Relaxed structures from a DFT study of interstitial H near the interface of HfO2 on In-terminated InP(001)

They can include metastable forms and reference structures, such as a clean host or a free molecule. Learned potentials proposed many of the starting structures, and made any amorphous part.

A periodic cell (H3Hf40In48O91P40, charge -1), relaxed in r2SCAN:
222
Lattice="11.8136 0 0 0 11.8136 0 -0.8021 0.7051 27.9106" pbc="T T T"
In 9.218 5.601 0.146
O 1.349 1.64 0.211
In 11.687 8.822 0.24
In 5.285 9.359 0.275
In 8.68 0.139 0.606
In 11.515 3.104 0.736
In 2.72 0.149 1.171
P 7.32 4.458 1.451
H 4.335 4.692 1.481
P 10.027 7.518 1.641
P 3.935 7.707 1.591
P 1.29 4.834 1.662
P 6.929 10.542 1.843
P 4.321 1.895 1.883
P 1.011 10.383 1.983
P 10.009 1.639 2.12
In 5.318 5.762 2.596
In 2.649 3.346 3.224
In 11.528 6.085 3.208
In 8.39 8.91 3.173
In 5.568 0.202 3.375
In 8.466 3.187 3.354
In 2.616 8.971 3.361
In 11.458 0.109 3.49
P 6.877 7.345 4.497
P 1.222 1.694 4.711
P 4.169 4.708 4.725
P 10.006 4.664 4.745
P 9.895 10.374 4.736
P 7.046 1.672 4.835
P 1.118 7.525 4.801
P 4.074 10.506 4.801
In 8.431 6.126 6.131
In 5.621 8.919 6.102
In 2.603 0.197 6.248
In 11.483 3.123 6.171
In 5.538 3.184 6.223
In 2.658 6.084 6.227
In 11.437 9.009 6.238
In 8.528 11.937 6.226
P 10.029 1.611 7.677
P 4.082 1.69 7.699
P 1.131 4.612 7.66
P 7.037 4.626 7.71
P 9.949 7.526 7.672
P 4.107 7.576 7.708
P 7.048 10.427 7.65
P 1.104 10.518 7.699
In 8.531 3.103 9.115
In 11.461 6.082 9.132
In 5.586 11.964 9.056
In 2.591 3.168 9.152
In 5.55 6.086 9.201
In 2.589 9.036 9.161
In 8.535 9.004 9.179
In 11.469 11.967 9.226
P 7.054 1.587 10.575
P 1.134 1.707 10.649
P 10.005 4.582 10.588
P 4.106 10.549 10.561
P 3.998 4.658 10.687
P 7.066 7.538 10.673
P 1.094 7.565 10.651
P 10.046 10.409 10.708
In 5.514 3.073 11.965
In 5.567 9.086 12.034
In 2.663 12.04 12.026
In -0.276 3.255 12.127
In 8.557 6.01 12.112
In 8.516 11.899 12.067
In 2.492 6.131 12.228
In -0.353 8.908 12.308
P 9.985 1.682 13.423
P 6.972 4.51 13.442
P 1.302 10.533 13.514
P 4.138 1.645 13.605
P 4.083 7.711 13.555
P 7.012 10.492 13.594
P 9.971 7.33 13.742
P 0.931 4.773 13.787
In 11.355 11.878 14.693
In 8.311 2.904 14.846
In 2.814 3.44 14.756
In 5.613 6.135 14.792
In 8.398 8.892 14.998
In 2.959 9.392 15.102
In 5.754 12.121 15.093
O 10.173 10.202 15.172
O 3.981 5.074 15.597
In 11.018 6.014 15.782
O 7.229 1.494 15.935
O 9.494 4.319 15.877
O 7.086 7.178 15.881
O 4.466 10.627 16.039
H 2.121 8.953 16.537
O -0.391 7.955 16.724
O 2.508 3.094 16.813
O -0.186 11.837 16.756
O 0.966 5.666 17.132
Hf 10.714 9.875 17.051
O 8.618 9.052 17.155
Hf 3.144 5.131 17.441
O 5.066 1.172 17.592
O 7.003 3.637 17.689
Hf 8.934 4.099 17.78
O 3.009 7.137 17.846
O 6.822 11.253 17.787
O 9.112 2.057 17.91
O 10.263 5.771 17.901
Hf 7.196 7.414 17.867
O -0.049 2.839 17.954
Hf 4.841 10.875 17.971
Hf 7.108 1.534 18.151
Hf 3.4 2.033 18.245
Hf 0.987 7.569 18.223
O 4.406 3.869 18.35
O 5.47 6.322 18.35
O 5.831 8.82 18.274
O 0.589 9.563 18.345
O 9.753 11.145 18.315
Hf 10.931 1.093 18.382
O 2.935 11.801 18.424
Hf 0.08 4.569 18.797
O 7.851 5.619 18.931
Hf 8.109 10.193 19.031
O 2.053 4.869 19.211
Hf 5.993 4.583 19.447
Hf 4.256 7.681 19.425
O 8.509 7.995 19.399
O 3.988 9.791 19.539
O 9.934 4.171 19.599
O 0.459 11.916 19.611
Hf 1.874 10.454 19.681
O 6.303 2.603 19.838
O -0.207 6.862 19.863
O 2.148 8.197 19.946
O 7.729 12.287 19.896
Hf 9.528 6.345 20.006
O 3.092 2.493 20.157
O 10.404 1.509 20.508
O 4.167 5.642 20.501
O 6.803 9.832 20.627
O 9.503 10.15 20.608
O 5.009 12.125 20.657
O 0.321 4.073 20.782
Hf 2.326 4.322 21.173
O 0.552 9.913 21.339
Hf 10.965 11.489 21.258
Hf 6.771 1.424 21.409
O 4.856 8.022 21.384
Hf 4.979 10.238 21.442
Hf 10.25 3.305 21.469
O 6.506 5.016 21.476
O 2.843 11.105 21.496
O 9.319 5.243 21.723
Hf 1.003 7.808 21.722
Hf 3.397 1.278 21.768
O 8.248 2.76 22.032
Hf 8.215 9.918 22.127
O 1.988 2.696 22.315
Hf 5.025 6.153 22.337
O 1.84 5.997 22.357
O 5.025 2.119 22.529
O 8.212 7.998 22.503
O 6.717 11.424 22.6
O 0.444 12.281 22.614
O 9.684 11.227 22.841
O -0.468 7.743 22.927
O 2.302 8.771 22.983
O 3.939 4.547 23.065
O -0.587 3.403 23.233
Hf 7.875 4.64 23.161
Hf 1.639 10.702 23.27
O 4.633 10.201 23.427
O 2.739 0.766 23.748
O 6.532 6.082 23.849
Hf 0.78 2.082 23.916
O 4.043 6.821 24.13
O 6.583 3.299 24.342
O 9.106 5.971 24.304
O 8.041 9.871 24.27
O -0.046 10.039 24.307
Hf 4.634 3.028 24.427
Hf 2.243 5.689 24.423
O 8.994 3.464 24.548
Hf 8.055 7.769 24.491
Hf 6.254 10.919 24.617
O 10.857 0.921 24.746
O 2.222 3.6 24.681
O 0.201 5.922 24.769
O 6.005 8.483 24.78
Hf 3.748 8.818 24.812
Hf 9.888 10.82 24.817
O 5.221 0.928 24.921
Hf -0.103 8.056 24.907
O 2.47 10.388 25.126
Hf 10.461 4.683 25.152
O 7.977 12.085 25.21
O 1.973 7.631 25.29
O 9.804 8.6 25.38
Hf 7.867 2.182 25.613
Hf 5.514 6.564 25.725
O -0.039 3.239 25.829
Hf 3.408 12.115 25.779
O 1.447 1.238 25.902
O 4.974 4.634 25.953
O 4.85 10.461 26.112
O 3.735 2.409 26.404
O 7.375 6.883 26.381
Hf -0.595 1.215 26.641
O 2.209 5.259 26.649
Hf 1.871 3.292 26.677
O 4.196 7.773 26.651
O 10.664 11.093 26.77
O 9.453 2.084 26.946
O 9.863 5.061 27.093
O 0.177 8.191 27.053
O 6.735 2.236 27.277
In 1.997 7.179 27.538
O 3.13 11.65 27.74
In 5.155 3.504 27.847
H 8.559 11.199 27.849

A periodic cell (H3Hf40In48O91P40, charge +1), relaxed in r2SCAN:
222
Lattice="11.8136 0 0 0 11.8136 0 -0.8021 0.7051 27.9106" pbc="T T T"
O 1.349 1.594 0.221
In 9.138 5.586 0.171
In 5.261 9.241 0.166
In 11.685 8.845 0.255
H 9.768 10.522 0.491
In 8.82 0.203 0.634
In 11.607 3.165 0.706
In 2.75 0.123 1.138
P 7.182 4.496 1.528
H 3.294 6.828 1.489
P 1.424 4.9 1.618
P 10.065 7.479 1.634
P 6.946 10.52 1.693
P 4.343 1.902 1.837
P 4.272 7.744 2.005
P 1.083 10.352 2.012
P 10.092 1.769 2.146
In 8.52 9.032 3.08
In 2.719 3.362 3.214
In 5.827 6.016 3.171
In 11.613 6.119 3.196
In 5.667 0.212 3.299
In 8.489 3.241 3.382
In 11.543 0.176 3.466
In 2.662 9.069 3.533
P 1.304 1.752 4.703
P 4.245 4.71 4.721
P 10.085 4.701 4.731
P 7.164 7.566 4.688
P 9.978 10.442 4.708
P 7.1 1.671 4.811
P 1.166 7.53 4.833
P 4.181 10.609 4.835
In 5.617 3.176 6.239
In 11.544 3.154 6.178
In 8.613 6.134 6.243
In 5.664 9.026 6.207
In 11.488 9.057 6.243
In 8.597 11.968 6.227
In 2.679 0.275 6.279
In 2.724 6.102 6.252
P 10.092 1.639 7.668
P 4.151 1.738 7.734
P 1.195 4.632 7.665
P 7.106 4.647 7.702
P 4.164 7.6 7.716
P 10.056 7.59 7.734
P 7.137 10.488 7.695
P 1.169 10.563 7.68
In 8.591 3.118 9.126
In 5.645 12.002 9.097
In 2.639 3.198 9.184
In 5.613 6.103 9.21
In 11.548 6.107 9.168
In 8.591 9.035 9.229
In 2.63 9.067 9.167
In 11.522 11.989 9.229
P 7.116 1.62 10.592
P 10.058 4.605 10.583
P 4.149 10.569 10.56
P 1.176 1.725 10.652
P 4.052 4.69 10.69
P 1.156 7.599 10.669
P 7.111 7.554 10.68
P 10.107 10.441 10.725
In 5.556 3.094 11.969
In 5.596 9.096 12.04
In 2.693 12.047 12.03
In -0.24 3.268 12.132
In 8.594 6.013 12.114
In 8.564 11.917 12.086
In 2.54 6.151 12.241
In -0.315 8.922 12.328
P 10.024 1.702 13.437
P 7.008 4.522 13.447
P 1.328 10.55 13.524
P 4.174 1.655 13.587
P 4.12 7.723 13.563
P 7.046 10.501 13.587
P 9.993 7.34 13.741
P 0.962 4.794 13.776
In 2.833 3.438 14.726
In 11.372 11.88 14.704
In 8.33 2.901 14.849
In 5.631 6.129 14.796
In 8.404 8.888 14.999
In 2.968 9.388 15.101
In 5.772 12.119 15.076
O 10.176 10.208 15.172
O 3.991 5.073 15.59
In 11 6.012 15.778
O 7.233 1.498 15.937
O 9.495 4.328 15.893
O 7.104 7.169 15.889
O 4.474 10.632 16.021
H 2.134 8.951 16.543
O -0.41 7.952 16.722
O 2.496 3.083 16.781
O -0.203 11.837 16.77
O 0.933 5.657 17.126
Hf 10.696 9.873 17.052
O 8.612 9.059 17.163
Hf 3.111 5.111 17.41
O 5.053 1.166 17.588
O 6.979 3.635 17.693
Hf 8.909 4.102 17.787
O 2.99 7.112 17.84
O 6.811 11.25 17.783
O 9.097 2.06 17.914
O 10.237 5.78 17.93
Hf 7.182 7.405 17.872
O -0.052 2.834 17.959
Hf 4.831 10.867 17.951
Hf 7.094 1.531 18.142
Hf 3.381 2.024 18.219
Hf 0.969 7.563 18.206
O 4.38 3.865 18.337
O 5.812 8.813 18.261
O 0.569 9.557 18.34
O 9.747 11.137 18.343
Hf 10.915 1.094 18.38
O 5.461 6.318 18.363
O 2.917 11.791 18.409
Hf 0.051 4.564 18.796
O 7.827 5.608 18.951
Hf 8.094 10.185 19.022
O 2.028 4.846 19.194
Hf 5.964 4.567 19.442
Hf 4.237 7.668 19.408
O 8.488 7.985 19.405
O 3.971 9.779 19.525
O 9.908 4.157 19.606
O 0.436 11.914 19.623
Hf 1.852 10.456 19.655
O 6.282 2.592 19.84
O -0.215 6.869 19.874
O 2.133 8.193 19.93
O 7.713 12.275 19.897
Hf 9.504 6.337 20.01
O 3.075 2.478 20.14
O 10.37 1.499 20.517
O 4.141 5.605 20.509
O 6.775 9.82 20.622
O 9.472 10.11 20.62
O 4.989 12.111 20.659
O 0.292 4.066 20.784
Hf 2.302 4.285 21.136
Hf 10.914 11.47 21.237
O 0.517 9.893 21.333
Hf 6.755 1.404 21.397
O 4.832 7.991 21.379
Hf 4.946 10.218 21.407
Hf 10.22 3.297 21.468
O 6.473 4.999 21.501
O 2.807 11.094 21.477
Hf 3.366 1.257 21.744
O 9.282 5.226 21.736
Hf 0.966 7.794 21.665
O 8.22 2.747 22.05
Hf 8.175 9.88 22.123
O 1.942 2.661 22.29
O 1.805 5.982 22.319
Hf 4.993 6.131 22.332
O 4.985 2.103 22.526
O 8.135 7.957 22.517
O 6.709 11.417 22.609
O 0.393 12.256 22.606
O 9.636 11.206 22.841
O -0.508 7.701 22.889
O 2.302 8.76 22.932
O 3.878 4.528 23.076
Hf 7.835 4.614 23.161
Hf 1.589 10.677 23.229
O -0.633 3.393 23.259
O 4.611 10.178 23.397
O 2.71 0.736 23.734
Hf 0.729 2.047 23.887
O 6.479 6.044 23.895
O 3.996 6.773 24.156
O 6.536 3.263 24.337
Hf 2.189 5.627 24.328
O 9.056 5.948 24.329
O 7.991 9.826 24.272
O -0.098 9.999 24.27
Hf 4.597 2.987 24.396
Hf 7.987 7.727 24.497
O 8.938 3.427 24.588
Hf 6.227 10.9 24.597
O 10.807 0.905 24.746
O 2.142 3.552 24.655
Hf 3.69 8.806 24.715
O 0.152 5.876 24.783
Hf -0.185 8.018 24.84
O 5.914 8.437 24.814
Hf 9.848 10.789 24.805
O 5.208 0.902 24.921
O 2.417 10.353 25.09
Hf 10.406 4.651 25.165
O 1.903 7.589 25.171
O 7.935 12.01 25.3
O 9.755 8.555 25.382
Hf 7.796 2.135 25.61
Hf 5.433 6.547 25.747
Hf 3.369 12.074 25.741
O 1.405 1.207 25.887
O -0.111 3.227 25.9
O 4.974 4.607 25.986
O 4.792 10.424 26.052
O 3.701 2.359 26.371
O 7.283 6.876 26.421
Hf -0.633 1.182 26.637
Hf 1.841 3.235 26.648
O 2.251 5.191 26.609
O 4.026 7.798 26.738
O 10.664 11.052 26.74
O 9.379 1.982 26.967
O 0.213 8.238 27.043
O 9.806 5.059 27.129
O 6.741 2.255 27.317
In 1.931 7.117 27.296
O 3.099 11.543 27.714
In 5.125 3.461 27.818

A periodic cell (H3Hf40In48O91P40, net moment 1 μB), relaxed in r2SCAN:
222
Lattice="11.8136 0 0 0 11.8136 0 -0.8021 0.7051 27.9106" pbc="T T T"
H 9.473 10.466 0.082
O 1.341 1.619 0.218
In 9.171 5.595 0.155
In 11.677 8.82 0.228
In 5.278 9.27 0.219
In 8.719 0.147 0.592
In 11.516 3.099 0.722
In 2.73 0.135 1.14
P 7.227 4.471 1.492
H 4.308 5.373 1.503
P 1.3 4.828 1.648
P 10.037 7.496 1.638
P 3.965 7.604 1.635
P 6.91 10.531 1.772
P 4.312 1.919 1.853
P 1.033 10.363 1.976
P 10.01 1.657 2.128
In 5.606 5.957 2.949
In 8.444 8.979 3.107
In 2.629 3.335 3.22
In 11.54 6.071 3.206
In 5.583 0.205 3.33
In 8.448 3.179 3.36
In 2.607 8.945 3.376
In 11.483 0.12 3.473
P 6.997 7.465 4.579
P 1.235 1.698 4.712
P 4.177 4.687 4.71
P 10.008 4.653 4.732
P 9.919 10.39 4.723
P 7.041 1.653 4.825
P 1.115 7.506 4.808
P 4.08 10.514 4.764
In 5.593 8.975 6.145
In 2.615 0.193 6.243
In 11.486 3.121 6.174
In 5.548 3.164 6.228
In 2.668 6.081 6.231
In 8.487 6.095 6.179
In 11.443 9.011 6.236
In 8.54 11.937 6.221
P 10.036 1.609 7.672
P 4.087 1.684 7.697
P 1.142 4.607 7.653
P 7.038 4.618 7.706
P 9.969 7.536 7.686
P 4.112 7.573 7.707
P 7.067 10.439 7.66
P 1.112 10.518 7.689
In 8.54 3.098 9.12
In 11.481 6.081 9.139
In 5.595 11.971 9.068
In 2.595 3.163 9.156
In 5.559 6.085 9.207
In 2.59 9.037 9.165
In 8.54 9.003 9.195
In 11.476 11.965 9.225
P 7.063 1.591 10.579
P 1.137 1.703 10.646
P 10.014 4.582 10.582
P 4.111 10.548 10.556
P 4.003 4.657 10.68
P 7.071 7.535 10.674
P 1.103 7.566 10.654
P 10.056 10.41 10.708
In 5.519 3.075 11.967
In 5.569 9.084 12.036
In 2.666 12.037 12.025
In -0.271 3.252 12.127
In 8.564 6.005 12.113
In 8.524 11.898 12.071
In 2.499 6.129 12.231
In -0.348 8.907 12.314
P 9.989 1.684 13.424
P 6.977 4.51 13.441
P 1.304 10.532 13.512
P 4.142 1.643 13.597
P 4.087 7.709 13.554
P 7.017 10.49 13.589
P 9.974 7.328 13.74
P 0.935 4.772 13.781
In 2.815 3.435 14.749
In 11.357 11.875 14.693
In 8.315 2.903 14.847
In 5.615 6.131 14.793
In 8.397 8.889 14.997
In 2.958 9.387 15.099
In 5.757 12.119 15.086
O 10.173 10.199 15.168
O 3.981 5.071 15.593
In 11.013 6.012 15.782
O 7.228 1.494 15.932
O 9.493 4.322 15.88
O 7.087 7.174 15.881
O 4.467 10.626 16.029
H 2.124 8.952 16.537
O -0.396 7.951 16.723
O 2.503 3.089 16.805
O -0.19 11.835 16.756
Hf 10.71 9.872 17.048
O 0.956 5.661 17.13
O 8.616 9.051 17.154
Hf 3.133 5.124 17.432
O 5.062 1.168 17.588
O 6.997 3.636 17.687
Hf 8.928 4.099 17.782
O 3.002 7.129 17.843
O 6.818 11.251 17.783
O 9.108 2.057 17.907
O 10.257 5.772 17.911
Hf 7.191 7.41 17.867
O -0.051 2.837 17.953
Hf 4.837 10.871 17.96
Hf 7.104 1.532 18.145
Hf 3.394 2.029 18.238
Hf 0.981 7.565 18.22
O 4.397 3.866 18.346
O 5.824 8.817 18.268
O 0.584 9.559 18.342
O 9.75 11.142 18.315
Hf 10.926 1.091 18.377
O 5.467 6.32 18.353
O 2.93 11.797 18.418
Hf 0.072 4.565 18.797
O 7.845 5.615 18.934
Hf 8.106 10.19 19.024
O 2.045 4.865 19.207
Hf 5.986 4.577 19.442
Hf 4.25 7.677 19.418
O 8.503 7.993 19.398
O 3.984 9.788 19.534
O 9.927 4.166 19.602
O 0.452 11.913 19.611
Hf 1.869 10.453 19.673
O 6.298 2.599 19.836
O -0.209 6.866 19.871
O 2.144 8.195 19.943
O 7.726 12.284 19.893
Hf 9.521 6.344 20.007
O 3.084 2.488 20.153
O 10.397 1.507 20.509
O 4.158 5.63 20.504
O 6.799 9.828 20.624
O 9.499 10.143 20.606
O 5.005 12.123 20.658
O 0.315 4.069 20.784
Hf 2.321 4.313 21.163
O 0.545 9.908 21.341
Hf 10.955 11.487 21.251
Hf 6.771 1.418 21.401
O 4.852 8.013 21.38
Hf 4.973 10.233 21.427
Hf 10.245 3.303 21.469
O 6.499 5.011 21.48
O 2.834 11.103 21.489
O 9.311 5.238 21.728
Hf 0.992 7.804 21.708
Hf 3.39 1.272 21.76
O 8.242 2.757 22.038
Hf 8.211 9.91 22.12
O 1.983 2.691 22.315
Hf 5.019 6.147 22.331
O 1.831 5.993 22.354
O 5.017 2.116 22.526
O 8.207 7.988 22.503
O 6.722 11.424 22.6
O 0.436 12.279 22.611
O 9.675 11.227 22.838
O -0.473 7.729 22.926
O 2.302 8.766 22.974
O 3.926 4.544 23.072
O -0.596 3.405 23.244
Hf 7.867 4.633 23.156
Hf 1.629 10.697 23.257
O 4.627 10.203 23.412
O 2.736 0.761 23.748
Hf 0.769 2.076 23.909
O 6.524 6.076 23.856
O 4.034 6.812 24.132
O 6.571 3.292 24.341
O 9.094 5.964 24.311
O 8.04 9.861 24.266
O -0.056 10.03 24.295
Hf 4.625 3.016 24.41
Hf 2.23 5.677 24.4
Hf 8.046 7.761 24.486
O 8.982 3.452 24.558
Hf 6.254 10.912 24.604
O 10.845 0.922 24.742
O 2.198 3.596 24.683
O 0.191 5.91 24.786
O 5.993 8.479 24.771
Hf 3.737 8.82 24.772
Hf 9.884 10.812 24.808
O 5.223 0.923 24.922
Hf -0.114 8.049 24.896
O 2.459 10.379 25.116
Hf 10.444 4.677 25.159
O 7.967 12.063 25.245
O 1.965 7.618 25.273
O 9.799 8.588 25.387
Hf 7.848 2.171 25.606
Hf 5.497 6.566 25.717
Hf 3.404 12.102 25.768
O 1.439 1.231 25.904
O -0.062 3.241 25.858
O 4.976 4.634 25.961
O 4.841 10.453 26.086
O 3.725 2.395 26.396
O 7.349 6.888 26.39
Hf -0.603 1.204 26.636
Hf 1.859 3.283 26.675
O 2.23 5.244 26.667
O 4.177 7.804 26.659
O 10.674 11.081 26.756
O 9.43 2.05 26.957
O 9.816 5.051 27.11
O 0.194 8.2 27.055
O 6.743 2.255 27.29
In 2.003 7.182 27.488
O 3.131 11.593 27.735
In 5.136 3.486 27.815

A periodic cell (H3Hf40In48O91P40, net moment 1 μB), relaxed in r2SCAN:
222
Lattice="11.8136 0 0 0 11.8136 0 -0.8021 0.7051 27.9106" pbc="T T T"
O 1.36 1.586 0.214
In 9.135 5.62 0.179
In 11.71 8.81 0.24
In 5.313 9.188 0.166
In 8.606 0.103 0.644
In 11.407 2.999 0.662
In 2.762 0.116 1.124
P 7.182 4.482 1.517
P 1.21 4.715 1.608
P 10.044 7.509 1.648
P 3.784 7.251 1.85
P 4.319 1.905 1.874
P 6.863 10.498 1.871
P 1.057 10.359 1.984
P 9.951 1.595 2.152
H 2.866 6.338 2.486
In 5.688 5.981 3.07
In 8.47 8.987 3.149
In 2.584 3.298 3.213
In 11.544 6.042 3.194
In 5.59 0.233 3.392
In 8.432 3.174 3.372
In 2.629 8.982 3.42
In 11.486 0.105 3.48
P 1.226 1.677 4.734
P 4.168 4.645 4.701
P 10.006 4.644 4.738
P 7.051 7.482 4.653
P 1.116 7.494 4.803
P 9.942 10.383 4.759
P 4.092 10.528 4.812
P 7.05 1.666 4.876
In 11.484 3.115 6.184
In 2.674 6.067 6.219
In 8.514 6.074 6.224
In 5.6 8.977 6.184
In 8.554 11.932 6.244
In 2.605 0.187 6.28
In 5.531 3.159 6.258
In 11.456 8.983 6.255
P 10.043 1.606 7.692
P 4.082 1.676 7.727
P 1.148 4.602 7.657
P 7.033 4.61 7.729
P 9.983 7.526 7.719
P 4.109 7.557 7.713
P 7.078 10.44 7.686
P 1.111 10.501 7.712
In 8.539 3.09 9.136
In 5.599 11.966 9.088
In 2.592 3.163 9.172
In 5.56 6.083 9.224
In 11.498 6.07 9.158
In 2.596 9.024 9.178
In 8.547 8.998 9.215
In 11.479 11.957 9.242
P 7.066 1.586 10.596
P 10.018 4.576 10.591
P 4.115 10.537 10.567
P 1.139 1.698 10.659
P 4.003 4.655 10.694
P 7.071 7.531 10.688
P 1.111 7.559 10.671
P 10.059 10.406 10.725
In 5.521 3.074 11.976
In 2.671 12.03 12.031
In -0.27 3.248 12.135
In 8.569 6.001 12.118
In 5.571 9.081 12.05
In 8.527 11.894 12.085
In 2.505 6.125 12.248
In -0.343 8.903 12.324
P 9.993 1.682 13.431
P 6.981 4.508 13.446
P 1.308 10.528 13.519
P 4.144 1.638 13.601
P 4.091 7.705 13.568
P 7.019 10.489 13.598
P 9.977 7.326 13.744
P 0.935 4.768 13.789
In 2.815 3.428 14.749
In 11.362 11.875 14.695
In 8.32 2.904 14.849
In 5.622 6.127 14.801
In 8.402 8.888 14.999
In 2.959 9.384 15.106
In 5.76 12.121 15.09
O 10.175 10.2 15.168
O 3.984 5.064 15.587
In 11.019 6.011 15.779
O 7.236 1.492 15.929
O 9.501 4.324 15.878
O 7.097 7.174 15.882
O 4.471 10.622 16.027
H 2.127 8.96 16.549
O -0.389 7.955 16.716
O 2.504 3.086 16.805
O -0.187 11.835 16.757
Hf 10.711 9.872 17.048
O 0.962 5.663 17.126
O 8.622 9.052 17.157
Hf 3.137 5.123 17.425
O 5.066 1.168 17.574
O 7.005 3.64 17.677
Hf 8.936 4.101 17.779
O 3.009 7.128 17.837
O 6.822 11.251 17.778
O 9.112 2.059 17.903
O -0.053 2.841 17.946
O 10.264 5.777 17.908
Hf 7.202 7.412 17.868
Hf 4.842 10.872 17.955
Hf 7.109 1.534 18.137
Hf 3.404 2.03 18.234
Hf 0.988 7.569 18.211
O 4.406 3.868 18.335
O 5.475 6.322 18.345
O 5.834 8.818 18.271
O 0.581 9.561 18.344
O 9.756 11.142 18.32
Hf 10.929 1.094 18.375
O 2.935 11.799 18.412
Hf 0.079 4.567 18.792
O 7.852 5.617 18.931
Hf 8.109 10.195 19.026
O 2.054 4.859 19.199
Hf 5.992 4.58 19.434
Hf 4.257 7.674 19.411
O 8.511 7.994 19.402
O 3.985 9.786 19.524
O 9.934 4.171 19.599
O 0.455 11.919 19.611
Hf 1.871 10.46 19.666
O 6.3 2.603 19.823
O -0.198 6.867 19.866
O 2.151 8.198 19.933
O 7.731 12.289 19.883
Hf 9.531 6.344 20.002
O 3.099 2.49 20.15
O 10.398 1.508 20.508
O 4.167 5.627 20.495
O 6.803 9.833 20.626
O 9.494 10.146 20.612
O 5.012 12.126 20.648
O 0.324 4.067 20.775
Hf 2.331 4.307 21.154
Hf 10.954 11.488 21.247
O 0.547 9.91 21.336
Hf 6.781 1.432 21.394
O 4.856 8.009 21.372
Hf 4.973 10.234 21.404
Hf 10.254 3.307 21.466
O 6.508 5.013 21.474
O 2.834 11.112 21.477
O 9.323 5.248 21.727
Hf 1.005 7.806 21.695
Hf 3.405 1.275 21.76
O 8.249 2.769 22.027
Hf 8.207 9.918 22.13
O 1.988 2.685 22.306
O 1.832 5.992 22.339
Hf 5.024 6.141 22.325
O 5.033 2.122 22.524
O 8.193 7.999 22.519
O 6.747 11.457 22.588
O 0.429 12.28 22.61
O 9.685 11.211 22.845
O -0.46 7.737 22.916
O 2.331 8.779 22.943
O 3.928 4.536 23.059
O -0.581 3.399 23.231
Hf 7.876 4.637 23.151
Hf 1.626 10.701 23.246
O 4.66 10.214 23.387
O 2.736 0.75 23.737
Hf 0.773 2.078 23.9
O 6.517 6.052 23.861
O 4.024 6.793 24.126
O 9.088 5.977 24.318
O 8.015 9.877 24.288
O -0.053 10.036 24.305
Hf 4.646 3.021 24.419
O 6.598 3.285 24.36
Hf 2.222 5.668 24.38
O 9.009 3.461 24.539
Hf 8.028 7.768 24.496
Hf 6.258 10.984 24.585
O 10.84 0.919 24.749
O 2.202 3.586 24.678
Hf 3.755 8.824 24.722
O 0.184 5.911 24.786
O 5.966 8.431 24.752
Hf 9.877 10.814 24.816
O 5.209 0.955 24.914
Hf -0.122 8.051 24.883
O 2.471 10.371 25.095
Hf 10.433 4.699 25.184
O 1.958 7.621 25.225
O 7.983 12.119 25.214
O 9.792 8.595 25.381
Hf 7.898 2.208 25.64
Hf 5.482 6.559 25.713
Hf 3.401 12.094 25.766
O 1.437 1.227 25.89
O -0.06 3.255 25.863
O 4.989 4.617 25.964
O 4.861 10.47 26.029
O 3.716 2.39 26.413
O 7.324 6.899 26.403
Hf -0.581 1.189 26.635
O 2.255 5.245 26.643
O 4.137 7.806 26.647
Hf 1.849 3.289 26.673
O 10.647 11.082 26.783
O 9.495 2.13 26.985
O 0.22 8.212 27.042
O 9.757 5.067 27.109
O 6.751 2.262 27.308
In 2.041 7.197 27.423
O 3.136 11.544 27.721
In 5.124 3.469 27.821
H 8.52 11.219 27.822
